Relaxed structures from a DFT study of the aqueous cleavage of the Si-O bond of SiF3-OSiF3 (a cluster model of SiO2) by OH⁻; 3 further explicit waters

They can include metastable forms and fragments. Learned potentials proposed many of the starting structures.

The reactants' complex (6 F, 7 H, 5 O and 2 Si atoms, charge -1, singlet), relaxed in B3LYP-D4 in a continuum of water:
20
pbc="F F F"
F -4.237 -1.572 -1.037
Si -3.001 -1.863 -0.08
F -3.601 -1.771 1.378
F -2.568 -3.34 -0.439
O -1.91 -0.743 -0.424
Si -0.459 -0.125 -0.124
F -0.313 1.118 -1.096
F -0.321 0.447 1.339
F 0.718 -1.11 -0.489
O 2.649 1.48 0.307
O 1.079 3.531 0.441
O -0.876 -2.311 1.513
O 2.892 0.905 -2.194
H 3.516 1.747 0.644
H 0.337 3.308 -0.139
H 1.704 2.715 0.388
H -0.968 -2.205 2.473
H -0.351 -3.118 1.394
H 2.809 1.152 -1.196
H 2.9 1.754 -2.66

The products' complex (6 F, 7 H, 5 O and 2 Si atoms, charge -1, singlet), relaxed in B3LYP-D4 in a continuum of water:
20
pbc="F F F"
F 2.269 -3.049 -0.325
Si 3.107 -1.719 -0.575
F 3.897 -1.401 0.769
F 4.25 -2.147 -1.603
O 2.309 -0.514 -1.218
Si -0.426 -0.452 1.193
F -0.262 0.437 2.564
F -2.007 0.189 1.002
F 1.156 -1.067 1.423
O -2.896 2.664 0.303
O 0.091 0.231 -0.236
O -1.438 1.761 -1.851
O -1.091 -1.975 1.294
H -3.861 2.657 0.217
H 1.42 -0.182 -0.831
H -2.667 1.794 0.692
H -0.882 2.455 -2.237
H -0.522 0.768 -0.806
H -0.434 -2.675 1.42
H -2.013 2.224 -1.195

An intermediate (6 F, 7 H, 5 O and 2 Si atoms, charge -1, singlet), relaxed in B3LYP-D4 in a continuum of water:
20
pbc="F F F"
F -1.843 -0.499 -3.259
Si -1.575 0.45 -2.013
F -0.073 0.949 -2.183
F -2.499 1.723 -2.232
O -1.864 -0.34 -0.674
Si -1.674 0.023 0.974
F -1.163 1.604 0.529
F -2.265 -1.502 1.369
F -2.937 0.705 1.765
O 2.455 -0.124 -0.874
O -0.238 -0.309 1.725
O 1.943 1.295 1.433
O 1.126 -2.249 0.284
H 1.826 0.219 -1.528
H 0.468 0.383 1.662
H 0.632 -1.674 0.913
H 1.781 2.228 1.227
H 2.196 0.881 0.57
H 1.679 -2.819 0.839
H 2.027 -0.945 -0.527

An intermediate (6 F, 7 H, 5 O and 2 Si atoms, charge -1, singlet), relaxed in B3LYP-D4 in a continuum of water:
20
pbc="F F F"
F 1.368 -2.149 1.335
Si 1.527 -0.584 1.604
F 3.006 -0.237 1.111
F 1.587 -0.438 3.192
O 0.478 0.327 0.887
Si -1.281 0.467 0.909
F -2.974 0.467 0.835
F -1.345 -0.782 2.077
F -1.259 1.656 2.1
O 0.884 1.515 -2.157
O 0.588 -1.173 -2.122
O -1.366 -1.016 -0.383
O -1.156 1.544 -0.433
H 1.668 1.849 -1.696
H 1.377 -1.632 -1.796
H 0.841 -0.214 -2.185
H -1.474 -1.88 0.046
H -0.594 -1.107 -1.031
H -2.015 1.796 -0.798
H 0.141 1.59 -1.495
